Relaxed structures from a DFT study of one added water molecule (whole or as two hydroxyls) in amorphous In-Ga-Zn oxide (In:Ga:Zn = 1:4:1)

They can include metastable forms and reference structures, such as a clean host or a free molecule. Learned potentials proposed many of the starting structures, and made any amorphous part.

A periodic cell (Ga48H2In12O103Zn12), relaxed in r2SCAN:
177
Lattice="12.8583 0 0 0 12.8583 0 0 0 12.8583" pbc="T T T"
O 0.732 7.42 0.034
O 2.611 10.932 0.033
Ga 11.856 8.138 0.125
Ga 6.134 10.165 0.107
Ga 9.689 2.405 0.261
Ga 6.481 6.697 0.315
In 1.696 12.829 0.255
Ga 3.392 5.159 0.548
O 7.441 11.47 0.605
O 5.979 1.198 0.687
O 8.146 5.851 0.685
O 11.003 6.444 0.654
O 6.712 8.51 0.846
Zn 11.643 12.375 0.814
O 11.184 1.544 0.877
O 4.115 3.458 0.99
O 1.47 2.08 1.18
Ga 5.015 12.445 1.242
Zn 7.042 4.309 1.489
Ga 8.997 11.364 1.608
O 3.41 0.409 1.725
O 8.599 2.842 1.707
O 5.118 10.597 1.655
O 2.038 8.867 1.759
O 0.48 12.16 1.821
Ga 3.105 2.288 1.992
In 12.533 2.716 1.971
O 5.926 5.993 1.966
O 11.773 8.76 1.98
Zn 7.057 1.53 2.332
O 2.975 5.786 2.297
Zn 3.587 9.736 2.327
Ga 11.298 5.964 2.385
O 10.573 11.924 2.498
O 11.051 4.151 2.58
Ga 0.597 8.195 2.638
O 8.827 9.7 2.564
O 0.184 6.382 2.857
In 6.835 8.725 2.898
O 6.441 3.19 3.048
O 8.23 12.804 2.971
Ga 4.57 6.461 3.076
O 5.626 0.03 3.163
Ga 9.409 3.503 3.202
Ga 10.341 8.844 3.157
O 10.089 6.996 3.38
O 0.975 3.677 3.543
O 4.661 8.307 3.458
Ga 0.326 12.84 3.459
Ga 10.03 0.428 3.65
O 11.91 1.323 3.58
Ga 1.612 5.402 3.56
O 3.683 2.463 3.775
In 3.733 0.085 4.015
O 3.403 10.752 4.107
Ga 6.952 11.998 4.058
Ga 5.184 3.544 4.251
O 0.788 8.793 4.312
O 1.79 0.603 4.354
O 9.604 2.105 4.419
O 8.56 4.59 4.359
O 6.387 10.246 4.396
O 4.682 5.294 4.491
Ga 8.718 6.368 4.478
O 7.25 7.451 4.482
Zn 1.578 10.466 4.714
Zn 1.788 2.52 4.843
O 12.831 11.653 4.858
O 10.769 9.28 4.964
Ga 4.653 9.58 5.038
O 2.145 6.225 5.127
Zn 11.643 2.481 5.163
O 9.953 12.305 5.282
Ga 11.218 10.981 5.422
H 7.559 9.846 5.459
O 4.531 0.563 5.929
O 11.027 4.099 5.924
O 7.234 12.462 5.852
Zn 9.193 3.386 6.047
O 5.436 3.218 6.14
In 1.13 7.836 6.123
O 8.235 9.507 6.111
O 9.209 6.877 6.197
In 3.914 6.079 6.3
O 12.089 7.007 6.33
O 4.422 8.196 6.322
Ga 10.586 8.035 6.431
O 12.677 1.623 6.482
O 2.354 2.684 6.626
O 1.606 9.927 6.581
O 4.567 10.752 6.631
Ga 4.033 2.099 6.788
In 7.326 7.6 6.841
H 8.381 10.198 6.8
Ga 5.629 12.245 6.793
Ga 8.874 12.76 6.759
In 0.386 12.608 6.968
Ga 11.739 5.304 7.073
O 5.904 6.049 7.052
O 11.693 11.234 7.209
Ga 6.393 4.279 7.344
O 8.196 4.353 7.325
O 9.267 1.548 7.396
Ga 2.881 10.774 7.547
O 0.558 4.832 7.617
O 2.278 12.48 7.715
O 2.084 7.281 7.873
O 8.947 11.291 7.941
O 3.59 4.906 8.045
In 0.626 2.772 8.073
Ga 4.7 8.633 8.148
O 10.479 8.733 8.147
O 6.46 9.146 8.165
O 10.656 5.89 8.444
Ga 10.594 10.529 8.491
O 6.293 12.447 8.476
O 4.392 1.957 8.583
Ga 1.925 5.494 8.665
O 7.775 6.675 8.811
O 11.527 3.159 8.944
Ga 9.009 5.191 8.892
O 3.322 9.615 8.913
Ga 9.983 2.194 8.969
O 0.471 0.846 9.14
O 5.937 4.116 9.213
In 7.32 10.707 9.303
Ga 4.006 3.614 9.396
Zn 5.923 6.045 9.41
O 4.538 7.331 9.467
Ga 5.253 0.664 9.599
O 2.007 3.581 9.572
Ga 1.933 8.263 9.577
Ga 2.093 0.031 9.7
O 8.876 3.491 9.74
In 11.369 7.405 9.8
O 0.165 8.818 9.784
O 3.9 12.336 9.777
O 11.017 10.965 10.198
O 1.546 11.189 10.199
O 10.573 0.942 10.278
O 1.975 6.449 10.251
Ga 8.054 7.53 10.473
O 8.348 9.307 10.47
Zn 7.256 3.29 10.696
O 7.931 12.087 10.733
Ga 12.406 1.093 10.781
Zn 11.57 3.977 10.758
O 9.318 6.2 10.756
Ga 12.783 10.617 10.836
O 6.162 1.516 10.926
O 12.207 5.777 10.861
In 3.665 10.761 11.098
O 3.921 3.273 11.23
O 6.505 6.929 11.289
Ga 4.527 7.764 11.285
O 2.783 8.702 11.337
Ga 9.584 12.666 11.34
O 2.243 1.067 11.352
Ga 1.937 2.976 11.409
O 5.351 9.468 11.402
O 0.049 2.713 11.466
O 10.682 8.296 11.601
Zn 9.81 9.95 11.555
Ga 0.93 6.04 11.712
O 12.656 12.509 11.898
Ga 6.95 0.145 12.147
O 10.213 3.907 12.234
O 5.298 11.943 12.24
O 8.651 1.097 12.346
O 6.614 3.826 12.424
Ga 5.217 2.663 12.453
O 1.842 4.63 12.509
Ga 9.637 5.64 12.511
O 12.803 9.831 12.508
O 4.404 6.518 12.665
Ga 1.686 9.225 12.827
O 10.034 11.458 12.75

A periodic cell (Ga48H2In12O103Zn12), relaxed in HSE06:
177
Lattice="12.8583 0 0 0 12.8583 0 0 0 12.8583" pbc="T T T"
O 0.73 7.416 0.028
O 2.592 10.946 0.014
Ga 11.857 8.129 0.118
Ga 6.121 10.169 0.123
Ga 9.688 2.413 0.266
Ga 6.481 6.714 0.319
In 1.681 12.833 0.259
Ga 3.397 5.158 0.549
O 7.44 11.466 0.608
O 5.974 1.193 0.684
O 8.136 5.856 0.677
O 10.988 6.449 0.658
Zn 11.634 12.401 0.813
O 11.186 1.571 0.889
O 6.701 8.518 0.872
O 4.101 3.448 0.975
O 1.458 2.08 1.209
Ga 5.004 12.45 1.236
Zn 7.035 4.309 1.477
Ga 8.995 11.361 1.602
O 3.406 0.412 1.72
O 8.603 2.852 1.711
O 2.036 8.873 1.748
O 5.098 10.611 1.651
O 0.469 12.178 1.823
O 5.907 5.982 1.945
Ga 3.102 2.283 1.992
In 12.534 2.712 2.004
O 11.776 8.752 1.977
Zn 7.049 1.534 2.331
O 2.982 5.783 2.298
Zn 3.591 9.722 2.347
Ga 11.307 5.97 2.381
O 10.553 11.945 2.487
O 11.06 4.159 2.576
Ga 0.601 8.194 2.627
O 8.839 9.699 2.559
O 0.193 6.382 2.846
In 6.848 8.734 2.911
O 8.217 12.806 2.986
O 6.445 3.194 3.055
Ga 4.576 6.46 3.073
O 5.613 0.027 3.168
Ga 9.423 3.506 3.197
Ga 10.351 8.845 3.156
O 10.104 7.001 3.385
O 4.671 8.303 3.463
Ga 0.327 12.844 3.463
O 11.91 1.319 3.592
O 0.978 3.686 3.557
Ga 1.616 5.405 3.559
Ga 10.016 0.429 3.653
O 3.69 2.47 3.768
In 3.732 0.077 4.015
O 3.401 10.747 4.118
Ga 6.94 12.005 4.065
Ga 5.184 3.549 4.25
O 1.803 0.608 4.326
O 8.586 4.605 4.349
O 0.797 8.774 4.305
O 9.611 2.112 4.414
O 6.385 10.249 4.393
O 4.685 5.298 4.489
Ga 8.728 6.381 4.473
O 7.262 7.454 4.468
Zn 1.569 10.451 4.723
Zn 1.809 2.518 4.84
O 12.84 11.66 4.864
O 10.769 9.294 4.965
Ga 4.654 9.579 5.043
O 2.157 6.222 5.127
Zn 11.619 2.456 5.195
O 9.956 12.307 5.283
Ga 11.228 10.992 5.422
H 7.547 9.844 5.46
O 4.531 0.558 5.927
O 11.03 4.094 5.945
O 7.229 12.457 5.86
Zn 9.185 3.435 6.031
O 5.437 3.226 6.138
In 1.133 7.818 6.113
O 8.215 9.503 6.112
O 9.207 6.897 6.192
In 3.926 6.087 6.293
O 12.093 7.002 6.329
O 4.424 8.198 6.328
Ga 10.598 8.037 6.426
O 12.692 1.621 6.496
O 2.362 2.668 6.631
O 1.611 9.89 6.576
O 4.561 10.749 6.632
Ga 4.043 2.099 6.782
H 8.38 10.194 6.792
Ga 5.622 12.238 6.796
Ga 8.873 12.758 6.758
In 7.334 7.596 6.858
O 5.911 6.061 7.041
In 0.374 12.62 7.005
Ga 11.743 5.304 7.082
O 11.695 11.245 7.207
Ga 6.383 4.293 7.348
O 8.184 4.355 7.334
O 9.273 1.531 7.41
Ga 2.872 10.75 7.54
O 0.555 4.828 7.631
O 2.258 12.445 7.724
O 2.076 7.279 7.867
O 8.953 11.28 7.928
O 3.596 4.909 8.029
In 0.63 2.777 8.078
O 10.502 8.734 8.137
Ga 4.705 8.63 8.153
O 6.463 9.144 8.172
O 10.657 5.895 8.449
Ga 10.602 10.524 8.482
O 6.271 12.419 8.484
O 4.418 1.956 8.571
Ga 1.936 5.498 8.652
O 7.776 6.672 8.818
Ga 9.012 5.192 8.897
O 3.322 9.606 8.909
Ga 9.988 2.192 8.971
O 11.533 3.148 8.951
O 0.478 0.849 9.141
O 5.928 4.128 9.21
In 7.34 10.709 9.292
Ga 4.008 3.606 9.383
Zn 5.93 6.052 9.439
O 4.544 7.336 9.476
Ga 5.247 0.655 9.601
O 2.022 3.576 9.559
Ga 1.932 8.26 9.569
Ga 2.082 0.018 9.715
O 8.875 3.489 9.73
In 11.38 7.402 9.804
O 0.165 8.806 9.779
O 3.887 12.344 9.802
O 1.973 6.449 10.238
O 11.03 10.955 10.183
O 1.537 11.179 10.198
O 10.574 0.943 10.286
Ga 8.058 7.533 10.475
O 8.346 9.308 10.461
Zn 7.249 3.269 10.683
O 7.936 12.084 10.732
Ga 12.41 1.096 10.782
Zn 11.575 3.981 10.765
O 9.313 6.203 10.76
Ga 12.782 10.601 10.83
O 6.164 1.5 10.922
O 12.214 5.784 10.863
In 3.66 10.762 11.106
O 3.925 3.241 11.212
O 6.512 6.947 11.298
Ga 4.508 7.77 11.291
O 2.771 8.705 11.332
Ga 9.576 12.68 11.348
O 2.22 1.064 11.361
O 0.059 2.717 11.449
Ga 1.943 2.975 11.393
O 5.323 9.466 11.435
Zn 9.82 9.953 11.535
O 10.69 8.296 11.592
Ga 0.94 6.043 11.703
O 12.654 12.518 11.9
Ga 6.948 0.138 12.147
O 10.2 3.911 12.231
O 5.303 11.941 12.243
O 8.647 1.103 12.352
Ga 5.214 2.658 12.448
O 6.611 3.811 12.415
O 1.862 4.635 12.487
Ga 9.628 5.641 12.512
O 12.801 9.82 12.497
O 4.401 6.514 12.653
O 10.027 11.464 12.741
Ga 1.681 9.233 12.822

A periodic cell (Ga48H2In12O103Zn12), relaxed in r2SCAN:
177
Lattice="12.8583 0 0 0 12.8583 0 0 0 12.8583" pbc="T T T"
O 0.698 7.497 0.042
Ga 6.128 10.179 0.133
In 1.72 0.013 0.22
Ga 9.674 2.472 0.238
Ga 11.83 8.235 0.191
Ga 6.384 6.774 0.303
Ga 3.401 5.174 0.549
O 8.26 6.048 0.59
O 7.414 11.537 0.578
O 5.983 1.239 0.683
O 11.186 1.615 0.809
O 11.009 6.492 0.764
Zn 11.641 12.45 0.76
O 6.689 8.537 0.895
O 4.164 3.491 1.001
O 1.531 2.15 1.081
Ga 5.01 12.47 1.219
H 8.547 6.58 1.384
Zn 6.931 4.225 1.503
O 5.051 10.634 1.601
Ga 8.992 11.504 1.583
O 3.409 0.435 1.721
O 8.582 2.967 1.668
O 1.966 8.981 1.796
O 0.484 12.259 1.774
In 12.587 2.693 1.925
Ga 3.134 2.311 1.984
O 6.043 5.957 1.952
O 11.682 8.756 2.054
O 3.109 5.793 2.306
Zn 3.624 9.672 2.343
Zn 7.022 1.508 2.377
Ga 11.498 5.898 2.41
O 10.59 12.096 2.42
O 11.12 4.115 2.517
O 0.393 6.369 2.721
Ga 0.556 8.229 2.663
O 8.796 10.017 2.686
O 8.812 7.463 2.797
O 8.225 0.02 2.973
In 6.998 8.701 2.987
O 6.453 3.161 3.116
Ga 4.705 6.443 3.116
Ga 10.143 8.767 3.136
Ga 9.439 3.584 3.159
O 5.641 12.848 3.15
O 4.679 8.282 3.427
Ga 0.318 12.842 3.442
O 1.073 3.682 3.497
Ga 1.747 5.399 3.544
Ga 10.032 0.504 3.631
O 11.962 1.379 3.567
O 3.69 2.422 3.777
O 10.815 6.724 3.938
In 3.74 0.036 3.994
Ga 6.993 11.919 4.027
O 3.403 10.708 4.117
Ga 5.172 3.49 4.3
O 8.61 4.695 4.308
O 1.79 0.548 4.388
O 9.632 2.188 4.377
Ga 8.639 6.497 4.399
O 0.676 8.782 4.36
O 6.37 10.217 4.383
O 4.677 5.245 4.511
H 11.465 6.658 4.673
O 6.973 7.368 4.7
Zn 1.575 10.43 4.687
Zn 1.787 2.487 4.831
O 12.8 11.609 4.785
O 10.539 9.305 5.001
Ga 4.7 9.54 5.021
O 2.148 6.231 5.149
Zn 11.645 2.511 5.152
O 9.992 12.376 5.25
Ga 11.171 10.971 5.366
O 7.246 12.466 5.811
O 4.515 0.513 5.923
O 11.043 4.132 5.921
Zn 9.187 3.473 5.977
O 9.117 7.078 6.14
O 5.437 3.15 6.17
In 1.136 7.847 6.151
In 3.897 6.05 6.319
O 12.06 7.001 6.299
O 4.409 8.167 6.329
O 12.709 1.638 6.442
Ga 10.574 8.074 6.497
O 2.374 2.712 6.611
O 1.607 9.942 6.572
O 4.574 10.716 6.647
Ga 8.877 12.767 6.718
Ga 4.016 2.032 6.798
In 7.185 7.529 6.805
Ga 5.659 12.203 6.751
In 0.404 12.597 6.853
Ga 11.739 5.287 7.121
O 5.832 5.957 7.133
O 11.726 11.215 7.143
O 9.254 1.575 7.348
O 8.188 4.398 7.284
Ga 6.391 4.207 7.37
Ga 2.882 10.797 7.536
O 0.567 4.847 7.631
O 2.265 12.502 7.683
O 2.029 7.302 7.92
O 9.014 11.342 7.912
O 6.518 9.179 8.016
In 0.651 2.772 8.051
O 3.569 4.935 8.107
Ga 4.719 8.707 8.118
O 10.512 8.769 8.197
O 10.634 5.954 8.425
O 6.294 12.449 8.446
Ga 10.631 10.586 8.463
O 4.36 1.946 8.598
Ga 1.906 5.51 8.712
O 7.726 6.677 8.802
Ga 9.977 2.227 8.907
O 11.52 3.213 8.879
Ga 8.989 5.228 8.864
O 3.321 9.64 8.91
O 0.467 0.877 9.117
O 5.932 4.082 9.235
In 7.414 10.742 9.19
Ga 3.983 3.603 9.408
Zn 5.854 6.025 9.357
O 4.563 7.401 9.452
Ga 5.258 0.651 9.59
O 1.987 3.591 9.592
Ga 1.906 8.299 9.6
Ga 2.08 0.043 9.669
O 8.874 3.526 9.7
O 3.889 12.337 9.737
In 11.33 7.461 9.847
O 0.137 8.839 9.839
O 10.571 0.993 10.235
O 11.009 10.987 10.191
O 1.525 11.203 10.167
O 1.918 6.473 10.289
Ga 8.001 7.554 10.447
O 8.321 9.327 10.439
Ga 12.402 1.125 10.746
Zn 7.273 3.3 10.692
Zn 11.579 3.984 10.7
O 9.325 6.268 10.706
O 7.93 12.12 10.692
O 6.151 1.546 10.912
Ga 12.768 10.678 10.856
O 12.108 5.819 10.976
In 3.676 10.787 11.086
O 2.249 1.092 11.316
O 3.911 3.318 11.254
O 6.49 6.924 11.294
Ga 4.505 7.804 11.272
O 2.766 8.727 11.343
Ga 9.569 12.726 11.3
O 0.036 2.743 11.449
Ga 1.925 2.995 11.435
O 5.344 9.482 11.429
Zn 9.774 9.99 11.538
O 10.618 8.311 11.691
Ga 0.884 6.086 11.759
O 12.659 12.546 11.862
Ga 6.943 0.159 12.126
O 10.2 3.958 12.173
O 5.273 11.998 12.204
O 8.637 1.165 12.307
Ga 5.232 2.684 12.433
O 6.625 3.884 12.424
Ga 9.833 5.733 12.405
O 1.831 4.678 12.53
O 12.765 9.9 12.541
O 4.4 6.57 12.686
O 10.011 11.521 12.71
Ga 1.661 9.286 12.84
O 2.583 10.972 12.843

A periodic cell (Ga48H2In12O103Zn12), relaxed in HSE06:
177
Lattice="12.8583 0 0 0 12.8583 0 0 0 12.8583" pbc="T T T"
O 0.701 7.489 0.032
Ga 6.114 10.187 0.149
In 1.702 0.016 0.229
Ga 9.675 2.478 0.24
Ga 11.837 8.222 0.18
Ga 6.379 6.797 0.309
Ga 3.404 5.172 0.546
O 8.258 6.073 0.591
O 7.411 11.536 0.583
O 5.976 1.234 0.677
O 11.192 1.642 0.814
O 11.007 6.489 0.76
Zn 11.63 12.477 0.76
O 6.673 8.549 0.924
O 4.148 3.48 0.982
O 1.513 2.147 1.119
Ga 4.996 12.476 1.208
H 8.547 6.595 1.383
Zn 6.924 4.223 1.494
O 5.024 10.65 1.594
Ga 8.987 11.504 1.582
O 3.405 0.438 1.711
O 8.588 2.981 1.668
O 1.972 8.978 1.779
O 0.468 12.272 1.778
O 6.031 5.956 1.939
Ga 3.13 2.306 1.983
In 12.583 2.69 1.96
O 11.691 8.742 2.047
O 3.112 5.781 2.306
Zn 7.006 1.507 2.378
Ga 11.508 5.906 2.405
Zn 3.624 9.665 2.363
O 10.563 12.126 2.411
O 11.128 4.126 2.515
O 0.4 6.373 2.715
Ga 0.567 8.23 2.651
O 8.812 10.015 2.679
O 8.821 7.475 2.805
O 8.207 0.021 2.993
In 7.017 8.712 3
O 6.454 3.166 3.115
Ga 4.702 6.444 3.107
Ga 10.157 8.773 3.133
Ga 9.452 3.59 3.15
O 5.625 12.851 3.154
O 4.681 8.276 3.436
Ga 0.315 12.848 3.449
O 1.065 3.693 3.519
Ga 1.746 5.401 3.545
Ga 10.01 0.507 3.642
O 11.956 1.376 3.582
O 3.697 2.437 3.767
O 10.825 6.73 3.932
In 3.739 0.026 3.994
Ga 6.974 11.931 4.038
O 3.399 10.706 4.13
O 1.805 0.562 4.343
Ga 5.172 3.499 4.294
O 8.628 4.716 4.29
O 0.706 8.766 4.348
O 9.632 2.2 4.372
Ga 8.646 6.515 4.4
O 6.36 10.224 4.369
O 4.692 5.256 4.508
H 11.47 6.666 4.665
O 6.993 7.395 4.711
Zn 1.565 10.428 4.707
Zn 1.808 2.486 4.828
O 12.809 11.625 4.802
O 10.565 9.315 4.997
Ga 4.7 9.535 5.023
O 2.163 6.224 5.149
Zn 11.622 2.487 5.184
O 9.986 12.374 5.255
Ga 11.181 10.985 5.371
O 7.237 12.45 5.827
O 4.515 0.505 5.922
Zn 9.181 3.545 5.946
O 11.049 4.131 5.936
O 9.122 7.096 6.138
In 1.143 7.829 6.139
O 5.436 3.158 6.163
In 3.914 6.056 6.309
O 12.065 6.998 6.29
O 4.409 8.166 6.332
O 12.718 1.636 6.459
Ga 10.588 8.078 6.487
O 2.379 2.689 6.617
O 1.604 9.903 6.575
O 4.564 10.707 6.647
Ga 8.872 12.753 6.727
Ga 4.026 2.03 6.79
In 7.196 7.53 6.813
Ga 5.646 12.191 6.759
In 0.377 12.612 6.919
Ga 11.745 5.294 7.124
O 5.842 5.966 7.127
O 11.719 11.226 7.15
O 8.179 4.392 7.293
O 9.257 1.541 7.376
Ga 6.384 4.214 7.37
Ga 2.867 10.772 7.531
O 0.563 4.844 7.644
O 2.245 12.468 7.691
O 2.021 7.301 7.914
O 9.013 11.322 7.911
O 6.521 9.173 8.013
In 0.652 2.778 8.055
O 3.575 4.935 8.088
Ga 4.722 8.704 8.117
O 10.536 8.763 8.186
O 10.639 5.952 8.43
Ga 10.63 10.573 8.462
O 6.269 12.412 8.459
O 4.389 1.943 8.583
Ga 1.919 5.516 8.696
O 7.732 6.671 8.808
Ga 9.98 2.22 8.912
O 11.524 3.196 8.887
Ga 8.994 5.225 8.867
O 3.323 9.632 8.907
O 0.47 0.874 9.114
O 5.925 4.091 9.228
In 7.424 10.737 9.189
Ga 3.986 3.593 9.391
Zn 5.863 6.034 9.361
O 4.574 7.408 9.458
Ga 5.253 0.642 9.592
O 2.003 3.584 9.574
Ga 1.903 8.296 9.593
Ga 2.068 0.028 9.685
O 8.874 3.524 9.693
In 11.34 7.456 9.849
O 0.137 8.823 9.839
O 3.873 12.348 9.766
O 10.572 0.991 10.248
O 11.017 10.974 10.182
O 1.513 11.191 10.162
O 1.926 6.472 10.275
Ga 8.007 7.551 10.45
O 8.319 9.322 10.43
Ga 12.404 1.125 10.747
Zn 7.265 3.286 10.678
Zn 11.581 3.988 10.705
O 9.328 6.27 10.71
O 7.934 12.114 10.694
O 6.154 1.532 10.908
Ga 12.765 10.669 10.856
O 12.124 5.822 10.963
In 3.674 10.787 11.094
O 3.914 3.283 11.232
O 2.22 1.087 11.326
O 6.498 6.94 11.305
Ga 4.493 7.808 11.274
O 2.76 8.729 11.338
Ga 9.562 12.735 11.31
O 0.047 2.744 11.427
Ga 1.93 2.994 11.413
O 5.323 9.482 11.456
Zn 9.781 9.989 11.525
Ga 0.897 6.086 11.745
O 10.629 8.31 11.682
O 12.654 12.547 11.861
Ga 6.943 0.153 12.126
O 10.188 3.963 12.171
O 5.279 11.994 12.204
O 8.636 1.166 12.316
Ga 5.229 2.678 12.426
O 6.62 3.87 12.416
Ga 9.824 5.734 12.409
O 1.852 4.679 12.504
O 12.767 9.886 12.532
O 4.4 6.569 12.679
O 10.003 11.524 12.706
Ga 1.66 9.29 12.832
O 2.563 10.985 12.822
